Relaxed surfaces of CuRuO4 (Cmmm)

Miller indices refer to the conventional cell with roughly a = 6.4 Å, b = 6.3 Å, c = 3.0 Å. A slab's termination, or an adsorbate's site, needn't be the most stable one. Unless it was free, the lattice is the bulk crystal's, which may come from another functional.

A (100) slab with H added as an adsorbate (6 Cu, 1 H, 24 O and 6 Ru atoms, net moment 1.2 μB), relaxed in RPBE with the first 22 atoms held:
37
Lattice="6.2304 0 0 3.1152 6.3657 0 0 0 23.4437" pbc="T T F"
O 3.115 6.365 5.876
O 6.23 6.365 5.876
O 1.558 1.914 6.946
O 4.673 1.914 6.946
O 4.673 4.45 6.945
O 7.788 4.45 6.945
Ru 4.673 6.365 7.035
Ru 7.788 6.365 7.035
Cu 3.115 3.182 7.145
Cu 6.23 3.182 7.145
O 3.115 6.365 8.29
O 6.23 6.365 8.29
O 3.115 3.183 9.247
O 6.23 3.183 9.247
Cu 0 0 10.472
Cu 3.115 0 10.472
O 1.558 1.322 10.472
O 4.673 1.322 10.472
Ru 1.558 3.182 10.472
Ru 4.673 3.182 10.472
O 4.673 5.043 10.472
O 7.788 5.043 10.472
O 3.115 3.203 11.711
O 6.23 3.164 11.713
O 3.115 0.012 12.627
O 6.23 0.004 12.657
Cu 3.115 3.186 13.766
Cu 6.23 3.188 13.789
Ru 4.654 6.361 13.857
Ru 7.807 6.361 13.857
O 1.593 1.886 14.045
O 4.637 1.886 14.045
O 4.699 4.477 14.008
O 7.762 4.477 14.008
O 6.23 0.004 15.009
O 6.23 6.303 15.29
H 3.115 0.77 15.795

A (100) slab (6 Cu, 24 O and 6 Ru atoms, net moment 2.3 μB), relaxed in RPBE with the first 22 atoms held:
36
Lattice="6.2304 0 0 3.1152 6.3657 0 0 0 23.4437" pbc="T T F"
O 3.115 6.365 5.876
O 6.23 6.365 5.876
O 1.558 1.914 6.946
O 4.673 1.914 6.946
O 4.673 4.45 6.945
O 7.788 4.45 6.945
Ru 4.673 6.365 7.035
Ru 7.788 6.365 7.035
Cu 3.115 3.182 7.145
Cu 6.23 3.182 7.145
O 3.115 6.365 8.29
O 6.23 6.365 8.29
O 3.115 3.183 9.247
O 6.23 3.183 9.247
Cu 0 0 10.472
Cu 3.115 0 10.472
O 1.558 1.322 10.472
O 4.673 1.322 10.472
Ru 1.558 3.182 10.472
Ru 4.673 3.182 10.472
O 4.673 5.043 10.472
O 7.788 5.043 10.472
O 3.115 3.181 11.697
O 6.23 3.181 11.697
O 3.115 6.363 12.654
O 6.23 6.363 12.651
Cu 3.115 3.187 13.802
Cu 6.23 3.186 13.801
Ru 1.559 0.002 13.906
Ru 4.672 0.002 13.906
O 1.559 1.919 13.993
O 4.672 1.919 13.993
O 4.674 4.454 13.998
O 7.787 4.454 13.998
O 3.115 0.004 15.062
O 6.23 0.003 15.061
